Relaxed structures: TiSi on InGaAs2(110)

The contact is strained to fit the semiconductor's face, in one or more orientations, and the learned potential PET-MAD chose the terminations. DFT then relaxed each cell, with the semiconductor's middle held.

A periodic cell with two interfaces (As41Ga19In18Si32Ti41), relaxed in r2SCAN:
151
Lattice="4.1541 5.9201 0 -8.3083 5.9201 0 -2.522 0.1147 41.5568" pbc="T T T"
Ga -8.308 5.92 1.038
Ga -4.154 5.92 1.038
Ga 0 5.92 1.038
As -6.231 7.283 1.038
As -2.077 7.283 1.038
As 2.077 7.283 1.038
In -2.077 2.96 3.116
As -4.154 4.557 3.116
As 0 4.557 3.116
In -6.231 8.88 3.116
In -2.077 8.88 3.116
As -4.154 10.478 3.116
As -2.077 1.363 5.193
Ga -8.308 5.92 5.193
Ga -4.154 5.92 5.193
Ga 0 5.92 5.193
As -6.231 7.283 5.193
As -2.077 7.283 5.193
As -4.11 10.405 7.133
As 0.004 4.523 7.2
In -2.106 2.986 7.294
As -4.183 4.586 7.337
In -2.038 8.818 7.341
In -6.218 8.871 7.294
Ga -8.295 5.979 9.047
As -2.102 1.321 9.325
Ga 0.004 5.801 9.29
As -2.035 7.213 9.428
Ga -4.209 5.967 9.45
As -6.293 7.428 9.529
As -3.884 10.379 10.916
In 0.101 4.279 11.422
In -1.294 1.754 11.81
In -2.276 8.298 11.847
As -4.169 4.994 11.878
Ti -6.232 6.258 11.855
Ga -5.728 10.66 12.515
As -5.498 8.126 13.44
As -3.393 2.189 13.578
As -1.314 5.227 13.575
As -7.518 5.156 13.68
Ti -3.436 6.595 14.139
Ti -5.362 3.738 14.207
Ti 0.71 3.743 14.295
Ti -1.366 0.736 14.434
Ti -4.504 9.603 15.327
Ti -2.358 3.708 15.371
Ti -0.242 6.65 15.382
Ti -6.518 6.741 15.352
Si -4.342 5.145 16.038
Si -2.266 8.078 15.98
Si -0.208 2.193 16.11
Si 1.844 5.124 16.152
Si -6.556 4.47 16.694
Si -4.461 7.436 16.724
Si -2.406 1.524 16.798
Si -0.348 4.487 16.788
Ti -4.443 2.979 17.559
Ti -8.572 5.918 17.56
Ti -2.357 5.933 17.564
Ti -6.492 8.862 17.557
Ti -5.465 5.916 18.548
Ti -3.384 8.89 18.537
Ti -1.297 2.956 18.601
Ti 0.765 5.918 18.595
Si -3.459 4.492 19.382
Si -7.609 7.447 19.389
Si -1.387 7.456 19.379
Si -5.535 10.409 19.384
Si -3.316 2.169 19.99
Si -7.463 5.124 19.974
Si -1.237 5.13 19.994
Si -5.381 8.084 19.974
Ti -1.304 0.733 20.813
Ti -5.462 3.7 20.801
Ti 0.775 3.691 20.815
Ti -3.386 6.656 20.799
Ti -2.344 3.695 21.822
Ti -6.497 6.656 21.809
Ti -0.265 6.652 21.819
Ti -4.422 9.615 21.807
Si -4.357 5.132 22.623
Si 1.888 5.124 22.649
Si -2.277 8.09 22.623
Si -0.188 2.162 22.651
Si -2.419 1.528 23.238
Si -6.583 4.498 23.216
Si -0.335 4.483 23.243
Si -4.5 7.456 23.218
Ti -4.423 2.962 24.03
Ti -2.34 5.91 24.027
Ti -8.587 5.93 24.088
Ti -6.497 8.89 24.081
Ti -5.469 5.931 25.021
Ti -3.393 8.895 25.022
Ti -1.305 2.951 25.071
Ti 0.773 5.913 25.07
Si -3.442 4.483 25.84
Si -1.371 7.422 25.83
Si -7.626 7.493 25.946
Si -5.564 10.43 25.964
Si -5.364 8.074 26.445
Si -3.306 2.155 26.463
Si -7.459 5.131 26.465
Si -1.208 5.092 26.505
Ti -5.461 3.668 27.227
Ti -3.407 6.671 27.251
Ti -1.285 0.768 27.406
Ti 0.827 3.693 27.533
Ti -2.418 3.678 28.245
Ti -6.466 6.624 28.225
Ti -0.348 6.717 28.229
Ti -4.338 9.566 28.219
As -4.447 5.169 29.077
As -2.372 8.17 29.164
As -0.434 2.2 29.501
Ga 1.56 5.274 29.681
As -5.887 8.457 29.808
As -3.173 1.938 30.021
Ga -2.063 5.732 30.047
Ga -6.831 4.833 30.09
In -0.416 3.123 32.105
In -4.37 3.019 32.201
As -6.709 10.755 32.188
As -2.453 4.813 32.324
In -4.819 8.988 32.291
As -6.661 4.325 32.443
As -8.743 7.413 34.206
Ga -6.71 5.981 34.288
Ga 1.628 6.074 34.319
As -4.646 7.331 34.289
As -0.406 7.421 34.317
Ga -2.487 6.095 34.362
In -4.599 3.075 36.364
In -0.445 3.075 36.364
As -6.676 4.672 36.364
As -2.522 4.672 36.364
In -4.599 8.995 36.364
As -6.676 10.592 36.364
Ga -6.676 6.035 38.441
Ga -2.522 6.035 38.441
Ga 1.632 6.035 38.441
As -8.753 7.397 38.441
As -4.599 7.397 38.441
As -0.445 7.397 38.441
In -4.599 3.075 40.518
In -0.445 3.075 40.518
As -6.676 4.672 40.518
As -2.522 4.672 40.518
In -4.599 8.995 40.518
As -6.676 10.592 40.518
